Relaxed structures from a DFT study of the aqueous cleavage of the Si-N bond of Si(NHSiH3)3-NH2 (a cluster model of silicon nitride) by acid hydrolysis with H3O⁺; 3 further explicit waters

They can include metastable forms and fragments. Learned potentials proposed many of the starting structures.

The reactants' complex (23 H, 4 N, 4 O and 4 Si atoms, charge +1, singlet), relaxed in B3LYP-D4 in a continuum of water:
35
pbc="F F F"
Si 2.067 -2.447 0.469
N 1.17 -1.736 -0.841
Si -0.18 -0.716 -0.693
N -1.548 -1.378 -1.452
Si -1.762 -3.031 -1.946
N -0.462 -0.292 0.922
Si -1.851 -0.685 1.881
N 0.213 0.842 -1.571
O -1.022 3.06 1.768
O 1.403 1.789 1.939
O -1.826 2.599 -0.803
O 2.738 1.698 -0.465
H 3.094 -3.329 -0.136
H 2.74 -1.42 1.304
H 1.188 -3.247 1.356
H 1.518 -1.945 -1.778
H -2.349 -0.763 -1.614
H -1.466 -3.965 -0.831
H -3.176 -3.186 -2.362
H -0.878 -3.392 -3.083
H 0.214 0.34 1.373
H -2.138 -2.14 1.821
H -3.076 0.03 1.437
H -1.553 -0.296 3.279
H 1.12 1.238 -1.245
H 0.29 0.717 -2.587
H -1.554 2.825 0.123
H -0.934 3.995 2.006
H -0.116 2.68 1.865
H 1.995 1.845 2.703
H 1.98 1.809 1.14
H -0.529 1.566 -1.393
H -1.894 3.449 -1.263
H 3.186 2.497 -0.785
H 3.399 0.99 -0.537

The products' complex (23 H, 4 N, 4 O and 4 Si atoms, charge +1, singlet), relaxed in B3LYP-D4 in a continuum of water:
35
pbc="F F F"
Si 2.409 0.033 2.814
N 0.959 0.128 1.873
Si 0.574 -0.812 0.488
N 1.744 -2.045 0.28
Si 3.007 -2.073 -0.904
N 0.639 0.235 -0.874
Si 1.294 1.834 -0.894
N -2.571 0.844 -2.198
O -2.374 2.203 0.317
O -0.903 -1.532 0.639
O -2.764 -0.054 1.847
O -2.304 -1.896 -1.694
H 3.619 0.161 1.964
H 2.383 1.147 3.794
H 2.531 -1.247 3.563
H 0.252 0.781 2.215
H 1.678 -2.867 0.882
H 3.896 -3.218 -0.587
H 2.496 -2.246 -2.29
H 3.802 -0.82 -0.882
H 0.275 -0.113 -1.762
H 1.291 2.306 -2.301
H 0.489 2.791 -0.084
H 2.68 1.884 -0.366
H -1.829 1.173 -2.825
H -3.48 1.038 -2.631
H -2.503 1.351 -1.289
H -1.766 -1.873 -0.866
H -2.996 2.938 0.437
H -1.606 -1.015 1.127
H -1.492 2.598 0.421
H -2.466 -0.192 -2.045
H -2.647 0.811 1.387
H -1.757 -2.371 -2.338
H -2.559 0.12 2.778

An intermediate (23 H, 4 N, 4 O and 4 Si atoms, charge +1, singlet), relaxed in B3LYP-D4 in a continuum of water:
35
pbc="F F F"
Si -2.077 -1.024 1.49
N -1.698 -0.349 -0.06
Si -0.173 -0.051 -0.813
N 0.464 1.545 -1.129
Si 2.066 2.091 -0.691
N 0.813 -1.419 -1.22
Si 0.33 -3.058 -1.448
N -1.055 -0.052 -2.597
O 1.949 -1.986 1.942
O -1.215 3.219 0.597
O 0.682 0.061 0.902
O 0.088 1.937 2.62
H -1.993 -0.049 2.607
H -1.186 -2.161 1.826
H -3.476 -1.514 1.415
H -2.519 -0.274 -0.659
H 0.166 1.961 -2.013
H 2.113 2.677 0.668
H 3.068 0.998 -0.761
H 2.435 3.143 -1.67
H 1.802 -1.31 -0.987
H 0.22 -3.838 -0.184
H -1.005 -3.069 -2.098
H 1.311 -3.758 -2.316
H -1.558 -0.926 -2.787
H -1.738 0.704 -2.725
H 1.338 -2.738 2.007
H 0.464 0.757 1.604
H 2.243 -1.826 2.853
H -0.983 4.148 0.445
H -0.689 2.711 -0.063
H 1.162 -0.719 1.315
H -0.362 0.047 -3.345
H -0.437 2.509 2.004
H -0.553 1.612 3.272
